Relaxed surfaces of Ti2AlC (P63/mmc)

Miller indices refer to the conventional cell with roughly a = 3.1 Å, c = 13.7 Å. A slab's termination, or an adsorbate's site, needn't be the most stable one. Unless it was free, the lattice is the bulk crystal's, which may come from another functional.

A (0001) slab with Cl added as an adsorbate (Al8C8ClTi16), relaxed in RPBE with the first 16 atoms held:
33
Lattice="6.1721 0 0 -3.0861 5.3452 0 0 0 26.2341" pbc="T T F"
Al 1.543 0.891 6.137
Al 4.629 0.891 6.137
Al 0 3.563 6.137
Al 3.086 3.563 6.137
Ti 0 1.782 8.396
Ti 3.086 1.782 8.396
Ti -1.543 4.454 8.396
Ti 1.543 4.454 8.396
C 0 0 9.561
C 3.086 0 9.561
C -1.543 2.673 9.561
C 1.543 2.673 9.561
Ti 1.543 0.891 10.711
Ti 4.629 0.891 10.711
Ti 0 3.563 10.711
Ti 3.086 3.563 10.711
Al -0.003 1.78 13.024
Al 3.089 1.78 13.024
Al -1.543 4.454 13.018
Al 1.543 4.458 13.024
Ti 1.543 0.896 15.314
Ti 4.629 0.891 15.336
Ti 0.005 3.561 15.314
Ti 3.081 3.561 15.314
C 0 0 16.507
C 3.086 0 16.507
C -1.543 2.673 16.507
C 1.543 2.673 16.471
Ti 0.018 1.792 17.623
Ti 3.068 1.792 17.623
Ti 1.543 4.434 17.623
Ti -1.543 4.454 17.585
Cl 4.629 0.891 19.446

A (0001) slab with Cl added as an adsorbate (Al8C8ClTi16), relaxed in RPBE with the first 16 atoms held:
33
Lattice="6.1721 0 0 -3.0861 5.3452 0 0 0 26.2341" pbc="T T F"
Al 1.543 0.891 6.137
Al 4.629 0.891 6.137
Al 0 3.563 6.137
Al 3.086 3.563 6.137
Ti 0 1.782 8.396
Ti 3.086 1.782 8.396
Ti -1.543 4.454 8.396
Ti 1.543 4.454 8.396
C 0 0 9.561
C 3.086 0 9.561
C -1.543 2.673 9.561
C 1.543 2.673 9.561
Ti 1.543 0.891 10.711
Ti 4.629 0.891 10.711
Ti 0 3.563 10.711
Ti 3.086 3.563 10.711
Al 0 1.785 13.023
Al 3.086 1.782 13.015
Al -1.54 4.453 13.023
Al 1.54 4.453 13.023
Ti 1.549 0.894 15.322
Ti 4.623 0.894 15.322
Ti 0 3.563 15.335
Ti 3.086 3.556 15.322
C 0 0 16.449
C 3.086 0.001 16.511
C 1.544 2.672 16.511
C 4.628 2.672 16.511
Ti 0 1.775 17.62
Ti 3.086 1.782 17.586
Ti -1.549 4.458 17.62
Ti 1.549 4.458 17.62
Cl 0 0 19.492
